Relaxed crystal structures

BaAg4Te3 (P4/mmm), relaxed in r2SCAN+rVV10:
{"group": "P4/mmm", "cell": {"a": 4.399, "c": 11.216}, "sites": [["Ag", "4i", 0, 0.5, 0.3331], ["Ba", "1a", 0, 0, 0], ["Te", "1b", 0, 0, 0.5], ["Te", "2h", 0.5, 0.5, 0.1671]]}

BaAg4Te3 (Cmcm), relaxed in r2SCAN+rVV10:
{"group": "Cmcm", "cell": {"a": 4.67, "b": 14.595, "c": 12.986}, "sites": [["Ag", "8f", 0, 0.0522, 0.1254], ["Ag", "8f", 0, 0.3381, 0.5465], ["Ba", "4c", 0, 0.2833, 0.25], ["Te", "4c", 0, 0.588, 0.25], ["Te", "8f", 0, 0.1358, 0.5748]]}

TlBaAg2Te4 (I4mm), relaxed in r2SCAN+rVV10:
{"group": "I4mm", "cell": {"a": 4.505, "c": 23.95}, "sites": [["Tl", "2a", 0, 0, 0], ["Ag", "4b", 0, 0.5, 0.1261], ["Ba", "2a", 0, 0, 0.7605], ["Te", "2a", 0, 0, 0.2052], ["Te", "2a", 0, 0, 0.5537], ["Te", "4b", 0, 0.5, 0.3773]]}

Tl2Ag2GeTe4 (Fmm2), relaxed in r2SCAN+rVV10:
{"group": "Fmm2", "cell": {"a": 11.772, "b": 12.237, "c": 7.399}, "sites": [["Tl", "8b", 0.25, 0.25, 0], ["Ag", "8c", 0, 0.1161, 0.097], ["Ge", "4a", 0, 0, 0.5175], ["Te", "8c", 0, 0.1677, 0.7352], ["Te", "8d", 0.1749, 0, 0.2983]]}

BaAg4Te3 (Cmcm), relaxed in r2SCAN+rVV10:
{"group": "Cmcm", "cell": {"a": 4.658, "b": 14.688, "c": 13.333}, "sites": [["Ag", "8f", 0, 0.026, 0.1022], ["Ag", "8f", 0, 0.1718, 0.5484], ["Ba", "4c", 0, 0.2293, 0.25], ["Te", "4c", 0, 0.8981, 0.25], ["Te", "8f", 0, 0.3662, 0.5746]]}

Tl2Ag2GeTe4 (P2/c), relaxed in r2SCAN+rVV10:
{"group": "P2/c", "cell": {"a": 8.297, "b": 7.663, "c": 11.382, "beta": 132.43}, "sites": [["Tl", "2f", 0.5, 0.0211, 0.25], ["Tl", "2f", 0.5, 0.4961, 0.25], ["Ag", "2e", 0, 0.0421, 0.25], ["Ag", "2a", 0, 0, 0], ["Ge", "2e", 0, 0.5675, 0.25], ["Te", "4g", -0.014, 0.3264, 0.0749], ["Te", "4g", 0.3431, 0.7702, 0.4141]]}
